Relaxed structures: Tl2ZnSnSe4

In Tl2ZnSnSe4, one Zn atom in 4 was replaced by Cd or Bi. All runs used one cell of 32 atoms, in which the atoms and the lattice relaxed.

Tl2ZnSnSe4 (I-42m), relaxed in r2SCAN:
{"group": "I-42m", "cell": {"a": 8.165, "c": 6.653}, "sites": [["Se", "8i", 0.1654, 0.1654, 0.7546], ["Sn", "2b", 0, 0, 0.5], ["Tl", "4c", 0, 0.5, 0], ["Zn", "2a", 0, 0, 0]]}

Tl2ZnSnSe4 (I-42m), relaxed in r2SCAN+SOC:
{"group": "I-42m", "cell": {"a": 8.154, "c": 6.643}, "sites": [["Se", "8i", 0.1657, 0.1657, 0.7547], ["Sn", "2b", 0, 0, 0.5], ["Tl", "4c", 0, 0.5, 0], ["Zn", "2a", 0, 0, 0]]}

Tl2ZnSnSe4 (I-42m), relaxed in r2SCAN50:
{"group": "I-42m", "cell": {"a": 8.136, "c": 6.643}, "sites": [["Se", "8i", 0.1635, 0.1635, 0.2494], ["Sn", "2b", 0, 0, 0.5], ["Tl", "4c", 0, 0.5, 0], ["Zn", "2a", 0, 0, 0]]}

Cd substituting for Zn in Tl2ZnSnSe4 (I-42m), 1 in 4, relaxed in r2SCAN:
{"group": "I-4m2", "cell": {"a": 11.551, "c": 13.445}, "sites": [["Cd", "2a", 0, 0, 0], ["Se", "8i", 0, 0.1663, 0.38], ["Se", "8i", 0, 0.1714, 0.8647], ["Se", "8i", 0, 0.3352, 0.1271], ["Se", "8i", 0, 0.3357, 0.6266], ["Sn", "4e", 0, 0, 0.255], ["Sn", "4f", 0, 0.5, 0.0005], ["Tl", "8g", 0.2478, 0.2478, 0.5], ["Tl", "8h", 0.2493, 0.2507, 0.25], ["Zn", "2b", 0, 0, 0.5], ["Zn", "2c", 0, 0.5, 0.25], ["Zn", "2d", 0, 0.5, 0.75]]}

Cd substituting for Zn in Tl2ZnSnSe4 (I-42m), 1 in 4, relaxed in PBEsol:
{"group": "I-4m2", "cell": {"a": 11.286, "c": 13.246}, "sites": [["Cd", "2a", 0, 0, 0], ["Se", "8i", 0, 0.1716, 0.381], ["Se", "8i", 0, 0.1769, 0.8661], ["Se", "8i", 0, 0.3301, 0.1283], ["Se", "8i", 0, 0.3304, 0.6281], ["Sn", "4e", 0, 0, 0.2549], ["Sn", "4f", 0, 0.5, 0.0003], ["Tl", "8g", 0.2495, 0.2495, 0.5], ["Tl", "8h", 0.2487, 0.2513, 0.25], ["Zn", "2b", 0, 0, 0.5], ["Zn", "2c", 0, 0.5, 0.25], ["Zn", "2d", 0, 0.5, 0.75]]}

Cd substituting for Zn in Tl2ZnSnSe4 (I-42m), 1 in 4, relaxed in r2SCAN+SOC:
{"group": "I-4m2", "cell": {"a": 11.536, "c": 13.426}, "sites": [["Cd", "2a", 0, 0, 0], ["Se", "8i", 0, 0.1667, 0.3801], ["Se", "8i", 0, 0.1718, 0.8647], ["Se", "8i", 0, 0.3348, 0.1272], ["Se", "8i", 0, 0.3353, 0.6267], ["Sn", "4e", 0, 0, 0.255], ["Sn", "4f", 0, 0.5, 0.0007], ["Tl", "8g", 0.2474, 0.2474, 0.5], ["Tl", "8h", 0.2495, 0.2505, 0.25], ["Zn", "2b", 0, 0, 0.5], ["Zn", "2c", 0, 0.5, 0.25], ["Zn", "2d", 0, 0.5, 0.75]]}

Cd substituting for Zn in Tl2ZnSnSe4 (I-42m), 1 in 4, relaxed in r2SCAN50:
{"group": "I-4m2", "cell": {"a": 11.515, "c": 13.417}, "sites": [["Cd", "2a", 0, 0, 0], ["Se", "8i", 0, 0.1644, 0.378], ["Se", "8i", 0, 0.1687, 0.8637], ["Se", "8i", 0, 0.3371, 0.1251], ["Se", "8i", 0, 0.3375, 0.6247], ["Sn", "4e", 0, 0, 0.2548], ["Sn", "4f", 0, 0.5, 0.0006], ["Tl", "8g", 0.2468, 0.2468, 0.5], ["Tl", "8h", 0.2498, 0.2502, 0.25], ["Zn", "2b", 0, 0, 0.5], ["Zn", "2c", 0, 0.5, 0.25], ["Zn", "2d", 0, 0.5, 0.75]]}

Bi substituting for Zn in Tl2ZnSnSe4 (I-42m), 1 in 4, relaxed in r2SCAN:
{"group": "I-4m2", "cell": {"a": 11.613, "c": 13.568}, "sites": [["Bi", "2a", 0, 0, 0], ["Se", "8i", 0, 0.1681, 0.3846], ["Se", "8i", 0, 0.1765, 0.8552], ["Se", "8i", 0, 0.3363, 0.1269], ["Se", "8i", 0, 0.3366, 0.6273], ["Sn", "4e", 0, 0, 0.2626], ["Sn", "4f", 0, 0.5, 0.5001], ["Tl", "8g", 0.2411, 0.2411, 0.5], ["Tl", "8h", 0.2463, 0.2537, 0.25], ["Zn", "2b", 0, 0, 0.5], ["Zn", "2c", 0, 0.5, 0.25], ["Zn", "2d", 0, 0.5, 0.75]]}

Bi substituting for Zn in Tl2ZnSnSe4 (I-42m), 1 in 4, relaxed in PBEsol:
{"group": "I-4m2", "cell": {"a": 11.285, "c": 13.417}, "sites": [["Bi", "2a", 0, 0, 0], ["Se", "8i", 0, 0.1744, 0.3859], ["Se", "8i", 0, 0.1833, 0.8563], ["Se", "8i", 0, 0.3305, 0.6294], ["Se", "8i", 0, 0.3306, 0.128], ["Sn", "4e", 0, 0, 0.2626], ["Sn", "4f", 0, 0.5, 0.5006], ["Tl", "8g", 0.2445, 0.2445, 0.5], ["Tl", "8h", 0.2455, 0.2545, 0.25], ["Zn", "2b", 0, 0, 0.5], ["Zn", "2c", 0, 0.5, 0.25], ["Zn", "2d", 0, 0.5, 0.75]]}

Bi substituting for Zn in Tl2ZnSnSe4 (I-42m), 1 in 4, relaxed in r2SCAN+SOC:
{"group": "I-4m2", "cell": {"a": 11.548, "c": 13.656}, "sites": [["Bi", "2a", 0, 0, 0], ["Se", "8i", 0, 0.1685, 0.3849], ["Se", "8i", 0, 0.1773, 0.8477], ["Se", "8i", 0, 0.3354, 0.1273], ["Se", "8i", 0, 0.3363, 0.6267], ["Sn", "4e", 0, 0, 0.2644], ["Sn", "4f", 0, 0.5, 0.0009], ["Tl", "8g", 0.2432, 0.2432, 0.5], ["Tl", "8h", 0.2461, 0.2539, 0.25], ["Zn", "2b", 0, 0, 0.5], ["Zn", "2c", 0, 0.5, 0.25], ["Zn", "2d", 0, 0.5, 0.75]]}
